Relaxed point defects in AlIn14As12Sb3 (P1)

Each is one defect in a periodic cell, named by the atoms that it adds and removes. Nearby atoms may have rearranged, and its site needn't be the most stable one. Unless it was free, the lattice is the bulk crystal's, which may come from another functional.

One As vacancy (Al2As23In28Sb6, charge +2, atomic moments summing to 0.4 μB), relaxed in r2SCAN:
59
Lattice="-3.7763 -10.8968 0.0009 -3.7771 -2.1837 -10.6763 15.0979 -0.0013 0.0001" pbc="T T T"
Al -0.002 -13.033 -10.662
As -3.798 -4.62 -10.177
As 3.724 -4.592 -10.183
In 1.329 -5.748 -10.04
In 8.888 -5.721 -10.046
As 1.282 -8.307 -9.388
As 8.847 -8.286 -9.431
In -1.2 -9.16 -9.161
In 6.373 -9.148 -9.215
As -1.192 -11.803 -8.862
As 6.358 -11.8 -8.902
In -3.753 -12.504 -8.58
In 3.801 -12.466 -8.569
Sb 0.029 -4.346 -8.009
Sb 7.515 -4.325 -8.017
In -2.598 -5.285 -7.9
In 4.903 -5.32 -7.889
As 5.004 -7.887 -7.33
As -2.538 -7.848 -7.29
In -5.014 -8.753 -7.138
In 2.519 -8.751 -7.086
As -5.038 -11.328 -6.586
In 11.354 -1.351 -6.589
In 3.817 -1.346 -6.569
As 2.53 -11.359 -6.531
In 9.113 -5.06 -5.887
As 3.769 -3.926 -5.944
As 11.431 -3.919 -5.876
In 1.299 -4.817 -5.566
As 1.294 -7.425 -5.163
As 8.815 -7.524 -5.14
In -1.243 -8.156 -5.004
In 6.241 -8.192 -5.03
Sb -1.233 -10.901 -4.461
Sb 6.285 -10.957 -4.446
In -0.105 -0.899 -4.242
In 7.412 -0.993 -4.146
As -0.011 -3.479 -3.709
In 4.698 -4.4 -3.562
In -2.482 -4.377 -3.544
As -2.528 -6.958 -3.044
As 5.029 -6.949 -3.047
In 10.149 -7.956 -2.894
In 2.559 -7.935 -2.914
As 10.147 -10.505 -2.168
As 2.579 -10.503 -2.136
In 0.037 -11.269 -1.989
In 7.619 -11.263 -1.992
As 3.782 -2.994 -1.572
As 11.401 -2.991 -1.645
In 1.235 -3.779 -1.409
In 8.934 -3.728 -1.25
Sb 8.745 -6.502 -0.952
Sb 1.231 -6.533 -0.884
In -1.392 -7.493 -0.722
In 6.127 -7.479 -0.69
As -1.423 -10.067 -0.124
As 6.138 -10.063 -0.128
Al -3.774 -10.889 -0.008

One In vacancy (Al2As24In27Sb6, charge -2, atomic moments summing to 0.5 μB), loosely relaxed in r2SCAN:
59
Lattice="-3.7763 -10.8968 0.0009 -3.7771 -2.1837 -10.6763 15.0979 -0.0013 0.0001" pbc="T T T"
Al 11.297 -2.192 -10.648
In 1.488 -5.644 -10.074
As -3.888 -4.641 -10.136
As 3.938 -4.599 -9.987
In 8.703 -5.684 -9.928
As 1.34 -8.251 -9.435
As 8.803 -8.321 -9.407
In -1.126 -9.182 -9.158
In 6.29 -9.19 -9.068
As -1.158 -11.831 -8.874
As 6.289 -11.89 -8.837
In -3.728 -12.537 -8.57
In 7.469 -1.785 -8.532
Sb 0.042 -4.383 -7.996
In -2.621 -5.266 -7.868
Sb 6.992 -4.563 -7.924
As 5.128 -7.531 -7.386
As -2.52 -7.863 -7.307
In 2.688 -8.63 -7.158
In 10.062 -8.724 -7.108
As -5.04 -11.33 -6.587
As 2.518 -11.259 -6.608
In 3.859 -1.516 -6.552
In 11.35 -1.416 -6.548
As 4.052 -4.115 -6.123
As 11.27 -3.985 -5.885
In 8.723 -4.816 -5.656
In 1.513 -4.752 -5.598
As 1.336 -7.396 -5.201
In 6.259 -8.144 -5.098
As 8.84 -7.433 -5.146
In -1.201 -8.162 -5.02
Sb -1.208 -10.928 -4.503
Sb 6.307 -10.891 -4.467
In 7.423 -0.921 -4.265
In -0.097 -0.903 -4.225
In 4.953 -4.316 -3.651
As 0.002 -3.503 -3.746
As 7.496 -3.496 -3.692
In 12.57 -4.366 -3.571
As 5.027 -6.943 -3.06
As -2.514 -6.973 -3.048
In 2.583 -7.934 -2.926
In 10.106 -7.916 -2.877
As 2.564 -10.502 -2.19
As 10.137 -10.497 -2.154
In 3.814 -0.443 -2.007
In 11.37 -0.421 -1.994
As 3.786 -3.058 -1.598
As 11.346 -3.046 -1.618
In 1.213 -3.758 -1.384
In 8.756 -3.672 -1.367
Sb 1.244 -6.535 -0.873
Sb 8.8 -6.483 -0.862
In -1.393 -7.493 -0.692
In 6.18 -7.478 -0.738
As -1.427 -10.092 -0.125
As 6.124 -10.07 -0.146
Al 7.542 -0.061 -0.038

One interstitial In atom (Al2As24In29Sb6, charge +1), relaxed in r2SCAN:
61
Lattice="-3.7763 -10.8968 0.0009 -3.7771 -2.1837 -10.6763 15.0979 -0.0013 0.0001" pbc="T T T"
Al -0.041 -13.069 -10.661
Al 11.305 -2.19 -10.631
As -3.81 -4.63 -10.175
As 3.726 -4.62 -10.212
In 1.309 -5.72 -10.082
In 8.879 -5.741 -10.089
As 1.298 -8.289 -9.435
As 8.829 -8.306 -9.415
In -1.174 -9.154 -9.171
In 6.354 -9.186 -9.165
In 3.609 -12.521 -8.802
As -1.13 -11.798 -8.844
As 6.322 -11.836 -8.834
In -3.669 -12.554 -8.618
Sb 0.026 -4.374 -8.003
Sb 7.514 -4.427 -8.031
In -2.618 -5.252 -7.89
In 4.857 -5.288 -7.904
As 4.996 -7.86 -7.314
As -2.499 -7.822 -7.301
In -4.962 -8.726 -7.166
In 2.507 -8.721 -7.121
In 7.856 -12.193 -6.58
As -4.814 -11.294 -6.6
As 2.519 -11.322 -6.58
In 3.824 -1.4 -6.532
In 8.797 -2.185 -6.239
As 3.794 -3.957 -5.888
As 11.346 -3.952 -5.877
In 1.327 -4.801 -5.566
In 8.888 -5.103 -5.549
As 1.285 -7.416 -5.169
As 8.84 -7.651 -5.124
In -1.249 -8.145 -4.995
In 6.234 -8.139 -5.008
Sb 6.331 -10.885 -4.455
Sb -1.201 -10.891 -4.449
In -0.043 -0.921 -4.19
In 3.556 -11.66 -4.018
As -0.031 -3.503 -3.706
As 7.551 -3.489 -3.746
In -2.521 -4.372 -3.566
In 5.03 -4.319 -3.587
As 4.976 -6.91 -3.062
As -2.549 -6.964 -3.036
In 2.517 -7.854 -2.888
In 10.131 -7.987 -2.845
As 10.165 -10.539 -2.133
As 2.444 -10.387 -2.032
In 11.43 -0.462 -2.029
In 3.744 -0.422 -1.95
As 11.341 -3.062 -1.633
As 3.784 -3.038 -1.635
In 8.798 -3.762 -1.422
In 1.245 -3.747 -1.409
Sb 1.193 -6.491 -0.851
Sb 8.774 -6.524 -0.886
In 6.136 -7.442 -0.76
In -1.412 -7.501 -0.711
As 6.047 -10.056 -0.342
As -1.445 -10.071 -0.089

One interstitial Al atom (Al5As48In56Sb12, charge +3), relaxed in r2SCAN:
121
Lattice="-11.3208 2.185 10.6762 7.5498 -8.7137 10.6772 11.3252 10.8961 -0.0009" pbc="T T T"
Al -0.002 0.001 0.006
In 6.366 3.885 1.538
In 3.803 0.536 2.113
Sb 7.553 8.698 2.701
In 4.91 7.799 2.797
In 12.468 7.797 2.808
As 5.036 5.227 3.387
In 2.566 4.327 3.555
In 0.076 0.756 4.118
As 2.528 1.749 4.091
As 0.03 -1.789 4.809
As 3.813 9.118 4.808
In 5.09 -2.633 5.112
In 8.882 8.268 5.121
As 1.377 5.677 5.504
As 8.85 5.656 5.503
In -1.076 4.828 5.684
In 6.318 4.922 5.679
In 13.861 4.901 5.653
Sb -1.234 2.114 6.208
Sb 6.321 2.177 6.204
In -3.894 1.254 6.442
In 3.681 1.264 6.436
In 11.182 1.302 6.434
As 3.745 -1.315 6.962
As 7.528 9.582 6.974
In 1.261 -2.201 7.109
In 8.757 -2.161 7.121
In 5.036 8.712 7.121
As -2.571 6.153 7.531
As 5.027 6.122 7.639
As 12.558 6.097 7.611
In 2.599 5.12 7.78
In 10.105 5.132 7.763
As -4.965 2.509 8.534
As 2.591 2.568 8.496
As 10.127 2.581 8.512
In -7.513 1.739 8.713
In 0.077 1.737 8.671
In 7.599 1.767 8.666
In 15.165 1.781 8.683
As 0.012 -0.876 9.034
As 7.555 -0.846 9.061
As 3.8 10.023 9.058
In 5.029 -1.573 9.236
In -2.527 -1.585 9.27
In 12.572 -1.568 9.279
In 1.268 9.33 9.304
Sb 4.975 -4.322 9.814
Sb 1.232 6.553 9.764
Sb 8.771 6.553 9.775
In 2.362 -5.347 9.926
In 9.901 -5.338 9.984
In -1.356 5.545 10.042
In 6.155 5.574 9.963
As -1.424 2.963 10.516
As 6.134 2.992 10.53
As 13.679 2.985 10.534
As -8.967 2.988 10.558
Al -3.786 2.164 10.704
Al 3.775 2.204 10.65
Al 11.316 2.18 10.662
As 3.709 -0.242 11.107
As -3.806 -0.274 11.174
As 11.295 -0.259 11.178
As -0.022 10.642 11.189
In 1.308 -1.358 11.263
In 8.873 -1.341 11.275
In 5.095 9.537 11.298
In -2.437 9.562 11.318
As 1.256 -3.93 11.87
As -2.497 6.98 11.915
As 5.067 6.96 11.929
As 8.849 -3.908 11.955
In 6.418 -4.867 12.128
In 2.588 6.086 12.184
In 10.116 6.064 12.162
As 6.361 -7.479 12.51
As -4.958 3.431 12.493
As 2.581 3.423 12.469
As 10.144 3.43 12.476
In 7.579 2.746 12.748
In 15.123 2.701 12.752
In 0.006 2.753 12.776
In 4.972 -0.813 13.32
Sb -0.029 0.001 13.301
Sb -7.539 -0.012 13.36
Sb 7.61 0.02 13.368
In -2.673 -0.908 13.482
As -2.532 -3.491 14.034
As 1.246 7.398 14.045
In 2.443 -4.486 14.125
As 4.951 -3.411 14.111
In -1.249 6.54 14.226
In 6.278 6.538 14.247
As 2.522 -7.014 14.759
In 11.36 2.943 14.774
In -3.735 2.966 14.799
In 3.834 3.064 14.762
As -1.268 3.949 14.753
As 6.326 3.93 14.766
As 3.782 0.31 15.529
As -3.761 0.411 15.484
In 8.895 -0.429 15.807
In 1.16 -0.325 15.781
Al 3.781 -2.182 16.002
As 1.402 -3.04 16.195
As 5.074 7.835 16.21
In -1.346 -3.801 16.354
Sb 2.536 4.328 16.895
Sb 10.149 4.365 16.885
In 7.473 3.511 17.13
As -0.075 0.917 17.702
As 7.593 0.924 17.66
In 5.112 0.143 17.896
As -2.539 -2.567 18.335
In -4.991 -3.569 18.476
In 2.489 -3.655 18.608
As 6.372 4.771 19.2
As 3.78 1.357 19.78
Sb 1.192 -2.128 20.527

Sb in place of one Al atom (Al3As48In56Sb13, charge +2), relaxed in r2SCAN:
120
Lattice="-11.3208 2.185 10.6762 7.5498 -8.7137 10.6772 11.3252 10.8961 -0.0009" pbc="T T T"
In 6.361 3.908 1.523
In 3.849 0.538 2.19
Sb 7.546 8.701 2.708
In 4.89 7.803 2.793
In 12.508 7.796 2.882
As 5.021 5.231 3.382
In 2.53 4.372 3.569
In 10.063 4.359 3.568
As 2.537 1.78 4.107
In 0.105 0.766 4.212
As 0.022 -1.784 4.836
As 3.802 9.125 4.803
In 5.106 -2.609 5.131
In 8.871 8.263 5.136
As 1.298 5.66 5.52
As 8.842 5.656 5.519
In -1.238 4.938 5.672
In 6.305 4.926 5.675
In 13.848 4.94 5.683
Sb -1.237 2.193 6.219
Sb 6.325 2.181 6.206
In -3.88 1.265 6.437
In 11.201 1.283 6.445
In 3.681 1.282 6.467
As 3.748 -1.301 6.977
As 7.53 9.591 6.977
In 1.263 -2.178 7.148
In 8.796 -2.145 7.109
In 5.047 8.698 7.095
As -2.541 6.12 7.635
As 5.01 6.116 7.636
As 12.546 6.123 7.637
In 2.567 5.134 7.776
In 10.099 5.136 7.782
As -4.945 2.582 8.508
As 2.584 2.581 8.52
As 10.124 2.578 8.509
In -7.445 1.706 8.6
In 15.041 1.723 8.688
In 0.06 1.759 8.687
In 7.595 1.765 8.678
As 7.558 -0.852 9.049
As 3.822 10.017 9.045
As 0.014 -0.853 9.057
In 1.307 9.266 9.182
In -2.518 -1.584 9.271
In 5.021 -1.555 9.272
In 12.541 -1.584 9.263
Sb 4.969 -4.324 9.799
Sb 1.224 6.538 9.807
Sb 8.773 6.556 9.795
In 9.912 -5.216 9.939
In 2.345 -5.304 9.964
In -1.406 5.57 9.955
In 6.153 5.573 9.957
As -1.413 2.993 10.54
As 6.13 2.994 10.536
As 13.646 3.007 10.538
As -8.817 3.063 10.523
Sb 7.543 -8.709 10.677
Al -3.772 2.182 10.677
Al 3.77 2.191 10.681
Al 11.287 2.186 10.675
As -3.792 -0.257 11.17
As 3.74 -0.252 11.176
As 11.29 -0.257 11.171
As -0.016 10.479 11.183
In 1.316 -1.337 11.293
In 8.857 -1.319 11.284
In -2.552 9.524 11.292
In 5.126 9.533 11.285
As 1.281 -3.912 11.929
As 8.847 -3.897 11.944
As -2.477 6.962 11.929
As 5.076 6.969 11.926
In 6.363 -4.712 12.172
In 2.608 6.086 12.195
In 10.136 6.09 12.186
As -4.936 3.447 12.488
As 2.593 3.443 12.489
As 10.131 3.445 12.487
As 6.3 -7.389 12.624
In 0.028 2.742 12.777
In 7.569 2.74 12.765
In 15.023 2.702 12.782
Sb -7.514 -0.016 13.354
Sb 0.008 0.009 13.361
Sb 7.547 0.009 13.358
In -2.633 -0.899 13.473
In 4.905 -0.895 13.471
As -2.53 -3.478 14.049
As 5.006 -3.476 14.069
As 1.245 7.397 14.057
In 2.508 -4.345 14.225
In 6.307 6.549 14.229
As 6.287 3.955 14.748
As 2.509 -6.936 14.775
In -3.714 2.973 14.806
In 3.824 2.964 14.789
In 11.368 2.958 14.777
As -1.246 3.954 14.76
As -3.746 0.417 15.475
As 3.797 0.414 15.48
In 1.322 -0.428 15.788
In 8.882 -0.45 15.766
As 1.3 -3.043 16.188
As 5.064 7.851 16.175
In -1.237 -3.762 16.328
Sb 2.541 4.37 16.863
Sb 10.107 4.383 16.861
In 7.491 3.414 17.042
As -0.027 0.887 17.642
As 7.518 0.86 17.628
In 5.021 -0.007 17.777
As -2.537 -2.568 18.29
In 2.56 -3.576 18.439
In -4.996 -3.475 18.441
As 6.265 4.778 19.057
As 3.772 1.305 19.71
Sb 1.246 -2.161 20.47

Sb in place of one In atom (Al4As48In55Sb13, charge +2), relaxed in r2SCAN:
120
Lattice="-11.3208 2.185 10.6762 7.5498 -8.7137 10.6772 11.3252 10.8961 -0.0009" pbc="T T T"
In 6.371 3.903 1.52
In 3.806 0.555 2.104
Sb 7.56 8.72 2.678
In 4.92 7.805 2.796
In 12.463 7.815 2.803
As 5.03 5.233 3.38
In 2.549 4.349 3.567
In 10.071 4.37 3.559
In 0.064 0.788 4.123
As 2.53 1.763 4.094
As 0.028 -1.764 4.811
As 3.802 9.143 4.786
In 5.099 -2.615 5.127
In 8.878 8.282 5.114
As 1.333 5.653 5.531
As 8.849 5.671 5.512
In 6.314 4.939 5.673
In 13.861 4.923 5.661
In -1.194 4.958 5.739
Sb -1.236 2.194 6.188
Sb 6.324 2.187 6.197
In -3.887 1.288 6.45
In 3.679 1.286 6.446
In 11.212 1.282 6.426
As 3.746 -1.293 6.993
As 7.526 9.602 6.966
In 1.257 -2.184 7.115
In 5.025 8.731 7.117
As 5.015 6.134 7.63
As 12.558 6.114 7.623
As -2.55 6.115 7.659
In 2.583 5.136 7.814
In 10.106 5.141 7.77
As -4.964 2.575 8.519
As 2.595 2.555 8.533
As 10.143 2.579 8.501
In -7.493 1.76 8.687
In 0.05 1.783 8.678
In 7.616 1.776 8.654
In 15.161 1.76 8.677
As 0.027 -0.84 9.04
As 7.584 -0.848 9.019
As 3.795 10.043 9.054
In 5.078 -1.628 9.24
In -2.523 -1.571 9.267
In 12.566 -1.59 9.27
In 1.263 9.328 9.286
Sb 4.983 -4.364 9.787
Sb 1.224 6.566 9.796
Sb 8.781 6.563 9.785
In 2.355 -5.339 9.944
In 9.93 -5.338 9.95
In -1.392 5.584 9.988
In 6.152 5.613 9.954
As -8.96 2.99 10.547
As -1.417 2.999 10.538
As 6.149 3.014 10.518
As 13.679 2.982 10.536
Al 7.546 -8.7 10.684
Al -3.78 2.192 10.683
Al 3.793 2.246 10.7
Al 11.312 2.184 10.665
In 8.882 -1.401 11.223
As -3.802 -0.252 11.166
As 3.741 -0.275 11.165
As 11.284 -0.258 11.182
As -0.027 10.65 11.179
In 1.252 -1.374 11.31
In -2.448 9.554 11.283
In 5.097 9.564 11.294
As 1.274 -3.943 11.912
As 8.865 -3.936 11.936
As -2.483 6.986 11.933
As 5.07 6.987 11.927
In 6.398 -4.809 12.139
In 2.594 6.124 12.187
In 10.112 6.081 12.185
As 6.364 -7.444 12.504
As -4.953 3.445 12.491
As 10.14 3.425 12.49
As 2.582 3.467 12.484
In 15.123 2.74 12.77
In 0.015 2.76 12.775
In 7.552 2.81 12.758
Sb -7.538 0.007 13.371
Sb -0.009 0.023 13.357
Sb 7.621 0.019 13.354
In -2.655 -0.903 13.466
Sb 4.945 -0.875 13.489
As -2.527 -3.477 14.054
As 5.021 -3.47 14.077
As 1.245 7.42 14.057
In 2.452 -4.336 14.232
In 6.298 6.575 14.229
As 2.545 -6.926 14.759
In -3.72 2.972 14.79
In 3.849 3.048 14.755
In 11.387 2.994 14.797
As -1.253 3.96 14.759
As 6.318 3.974 14.774
As -3.748 0.416 15.475
As 3.808 0.442 15.487
In 1.284 -0.471 15.771
In 8.899 -0.45 15.868
As 1.289 -3.059 16.215
As 5.074 7.85 16.196
In -1.262 -3.786 16.35
Sb 2.553 4.346 16.883
Sb 10.111 4.367 16.888
In 7.46 3.482 17.131
As 0 0.887 17.639
As 7.533 0.902 17.663
In -2.498 -0.004 17.76
In 5.076 -0.02 17.844
As -2.54 -2.587 18.316
In -4.982 -3.583 18.443
In 2.55 -3.586 18.479
As 6.365 4.763 19.195
As 3.783 1.327 19.717
Sb 1.226 -2.156 20.484
